Relaxed structures: Fm-3m Mg2Si(110) on R-3m RbLaO2(10-14)

3 cells of Mg2Si(110) on 3 of RbLaO2(10-14), with [1-1-2] along [20-2-1]; the film is strained by +2.0% and +0.5% in the plane and −0.4% along its normal. The learned potential PET-MAD placed the film on the substrate, for up to three pairs of terminations. DFT then relaxed up to 6 Å on each side of the interface, with the rest of the substrate held and the rest of the film rigid, and the same atoms of each slab alone.

The interface (21 La, 60 Mg, 42 O, 21 Rb and 30 Si atoms), relaxed in r2SCAN+rVV10:
174
Lattice="0 7.7844 0 -11.1671 0 0 0 0 53.76" pbc="T T F"
Rb -11.164 4.903 7.127
Rb -7.441 4.903 7.127
Rb -3.719 4.903 7.127
O -9.307 7.276 7.329
O -5.585 7.276 7.329
O -1.862 7.276 7.329
La -7.446 0.943 7.445
La -3.724 0.943 7.445
La -0.002 0.943 7.445
O -9.306 2.611 7.627
O -5.584 2.611 7.627
O -1.861 2.611 7.627
O -11.164 1.218 9.769
O -7.442 1.218 9.769
O -3.72 1.218 9.769
La -9.309 2.841 9.996
La -5.586 2.841 9.996
La -1.864 2.841 9.996
Rb -9.303 6.656 10.064
Rb -5.58 6.656 10.064
Rb -1.858 6.656 10.064
O -7.444 4.396 10.274
O -3.722 4.396 10.274
O 0 4.396 10.274
O -9.306 2.97 12.487
O -5.583 2.97 12.487
O -1.861 2.97 12.487
Rb -7.445 0.664 12.725
Rb -3.722 0.664 12.725
Rb 0 0.664 12.725
La -7.445 4.557 12.725
La -3.722 4.557 12.725
La 0 4.557 12.725
O -9.306 6.144 12.963
O -5.583 6.144 12.963
O -1.861 6.144 12.963
O -7.445 4.75 15.175
O -3.722 4.75 15.175
O 0 4.75 15.175
Rb -9.306 2.445 15.412
Rb -5.583 2.445 15.412
Rb -1.861 2.445 15.412
La -9.306 6.337 15.412
La -5.583 6.337 15.412
La -1.861 6.337 15.412
O -7.445 0.139 15.65
O -3.722 0.139 15.65
O 0 0.139 15.65
O -9.306 6.53 17.862
O -5.583 6.53 17.862
O -1.861 6.53 17.862
La -7.445 0.332 18.1
La -3.722 0.332 18.1
La 0 0.332 18.1
Rb -7.445 4.224 18.1
Rb -3.722 4.224 18.1
Rb 0 4.224 18.1
O -9.306 1.919 18.338
O -5.583 1.919 18.338
O -1.861 1.919 18.338
O -11.158 0.536 20.524
O -3.716 0.492 20.549
O -7.461 0.473 20.553
Rb -1.864 5.936 20.701
Rb -5.551 6.002 20.744
La -9.311 2.115 20.797
La -5.602 2.093 20.819
La -1.846 2.051 20.803
Rb -9.339 6.069 20.918
O -11.159 3.705 21.082
O -3.763 3.604 21.151
O -7.444 3.8 21.238
O -5.679 2.178 23.12
O -9.293 2.308 23.114
O -2.019 5.162 23.215
O -1.774 2.177 23.265
La -0.1 3.953 23.455
Rb -3.421 7.606 23.537
La -3.634 3.555 23.587
La -7.533 3.663 23.635
Rb -7.409 0.022 23.684
Rb -10.985 0.214 24.181
O -9.273 5.374 24.195
O -5.404 4.199 25.191
Mg -9.58 5.236 26.17
Mg -5.936 2.804 26.501
Mg -4.522 5.331 26.512
Si -1.47 5.255 26.502
Si -8.875 2.6 26.585
Si -5.122 0.17 26.652
Mg -7.678 0.376 27.131
Mg -0.323 2.961 27.052
Mg -2.556 7.586 27.088
Mg -7.958 3.891 28.794
Mg -2.462 4.071 28.799
Mg -0.392 6.403 28.76
Si -8.844 6.489 28.762
Mg -9.833 1.303 28.919
Mg -4.284 1.447 28.906
Si -1.425 1.373 28.866
Si -5.176 3.991 28.875
Mg -5.993 6.543 28.926
Mg -7.911 0.067 31.077
Si -5.136 0.086 31.122
Mg -2.337 0.053 31.077
Si -8.877 2.653 31.095
Mg -6.107 2.689 31.103
Mg -0.505 2.685 31.094
Mg -9.789 5.246 31.079
Mg -4.199 5.258 31.113
Si -1.411 5.262 31.081
Mg -9.8 1.366 33.317
Mg -4.209 1.369 33.316
Si -1.42 1.368 33.316
Mg -7.931 3.964 33.316
Si -5.143 3.962 33.316
Mg -2.355 3.961 33.317
Si -8.865 6.557 33.316
Mg -6.078 6.556 33.317
Mg -0.486 6.559 33.316
Mg -7.931 0.072 35.541
Si -5.143 0.07 35.542
Mg -2.355 0.069 35.543
Si -8.865 2.665 35.542
Mg -6.078 2.664 35.543
Mg -0.486 2.667 35.541
Mg -9.8 5.258 35.543
Mg -4.209 5.261 35.541
Si -1.42 5.26 35.542
Mg -9.8 1.366 37.768
Mg -4.209 1.369 37.767
Si -1.42 1.368 37.767
Mg -7.931 3.964 37.767
Si -5.143 3.962 37.767
Mg -2.355 3.961 37.768
Si -8.865 6.557 37.767
Mg -6.078 6.556 37.768
Mg -0.486 6.559 37.767
Mg -7.931 0.072 39.992
Si -5.143 0.07 39.992
Mg -2.355 0.069 39.993
Si -8.865 2.665 39.992
Mg -6.078 2.664 39.993
Mg -0.486 2.667 39.992
Mg -9.8 5.258 39.993
Mg -4.209 5.261 39.992
Si -1.42 5.26 39.992
Mg -9.8 1.366 42.219
Mg -4.209 1.369 42.217
Si -1.42 1.368 42.218
Mg -7.931 3.964 42.217
Si -5.143 3.962 42.218
Mg -2.355 3.961 42.219
Si -8.865 6.557 42.218
Mg -6.078 6.556 42.219
Mg -0.486 6.559 42.217
Mg -7.946 0.054 44.457
Si -5.143 0.072 44.483
Mg -2.339 0.087 44.457
Mg -0.502 2.648 44.457
Si -8.865 2.667 44.483
Mg -6.061 2.682 44.457
Mg -4.224 5.243 44.457
Mg -9.783 5.276 44.457
Si -1.42 5.262 44.483
Mg -9.888 1.256 46.558
Mg -4.122 1.476 46.557
Mg -2.444 3.85 46.558
Mg -7.844 4.071 46.557
Mg -6.166 6.445 46.558
Mg -0.4 6.666 46.557
Si -1.421 1.365 46.675
Si -5.144 3.96 46.675
Si -8.866 6.555 46.675

The strained slab of Fm-3m Mg2Si(110) alone (60 Mg and 30 Si atoms), relaxed in r2SCAN+rVV10:
90
Lattice="0 7.7844 0 -11.1671 0 0 0 0 33.6" pbc="T T F"
Si -5.148 0.067 6.775
Si -8.871 2.662 6.775
Si -1.426 5.257 6.775
Mg -7.847 0.179 6.889
Mg -6.172 2.55 6.889
Mg -0.402 2.774 6.889
Mg -9.895 5.144 6.889
Mg -4.124 5.369 6.889
Mg -2.45 7.739 6.889
Mg -4.231 1.346 9.004
Mg -9.789 1.383 9.004
Si -1.426 1.364 8.961
Mg -7.953 3.941 9.004
Si -5.148 3.959 8.961
Mg -2.344 3.978 9.004
Mg -0.508 6.536 9.004
Si -8.871 6.554 8.961
Mg -6.066 6.572 9.004
Mg -7.928 0.074 11.229
Si -5.149 0.066 11.249
Mg -2.37 0.059 11.228
Si -8.872 2.661 11.249
Mg -6.093 2.653 11.228
Mg -0.483 2.669 11.229
Mg -9.815 5.248 11.228
Mg -4.205 5.264 11.229
Si -1.427 5.256 11.249
Mg -9.807 1.362 13.451
Mg -4.215 1.365 13.45
Si -1.427 1.363 13.451
Mg -7.938 3.96 13.45
Si -5.15 3.958 13.451
Mg -2.362 3.957 13.451
Si -8.872 6.553 13.451
Mg -6.085 6.552 13.451
Mg -0.493 6.555 13.45
Mg -7.938 0.068 15.676
Si -5.15 0.066 15.676
Mg -2.362 0.065 15.677
Si -8.872 2.661 15.676
Mg -6.085 2.659 15.677
Mg -0.493 2.663 15.676
Mg -9.807 5.254 15.677
Mg -4.215 5.257 15.676
Si -1.427 5.256 15.676
Mg -9.807 1.362 17.902
Mg -4.215 1.365 17.901
Si -1.427 1.363 17.901
Mg -7.938 3.96 17.901
Si -5.15 3.958 17.901
Mg -2.362 3.957 17.902
Si -8.872 6.553 17.901
Mg -6.085 6.552 17.902
Mg -0.493 6.555 17.901
Mg -7.938 0.068 20.126
Si -5.15 0.066 20.127
Mg -2.362 0.065 20.128
Si -8.872 2.661 20.127
Mg -6.085 2.659 20.128
Mg -0.493 2.663 20.126
Mg -9.807 5.254 20.128
Mg -4.215 5.257 20.126
Si -1.427 5.256 20.127
Mg -9.807 1.362 22.353
Mg -4.215 1.365 22.352
Si -1.427 1.363 22.352
Mg -7.938 3.96 22.352
Si -5.15 3.958 22.352
Mg -2.362 3.957 22.353
Si -8.872 6.553 22.352
Mg -6.085 6.552 22.353
Mg -0.493 6.555 22.352
Mg -7.953 0.05 24.591
Si -5.149 0.068 24.617
Mg -2.346 0.083 24.592
Mg -0.509 2.644 24.591
Si -8.872 2.663 24.617
Mg -6.068 2.677 24.592
Mg -4.231 5.239 24.591
Mg -9.79 5.272 24.592
Si -1.427 5.258 24.617
Mg -9.895 1.252 26.693
Mg -4.129 1.472 26.691
Mg -2.45 3.846 26.693
Mg -7.851 4.067 26.691
Mg -6.173 6.441 26.693
Mg -0.407 6.662 26.691
Si -1.428 1.361 26.81
Si -5.15 3.956 26.81
Si -8.873 6.551 26.81
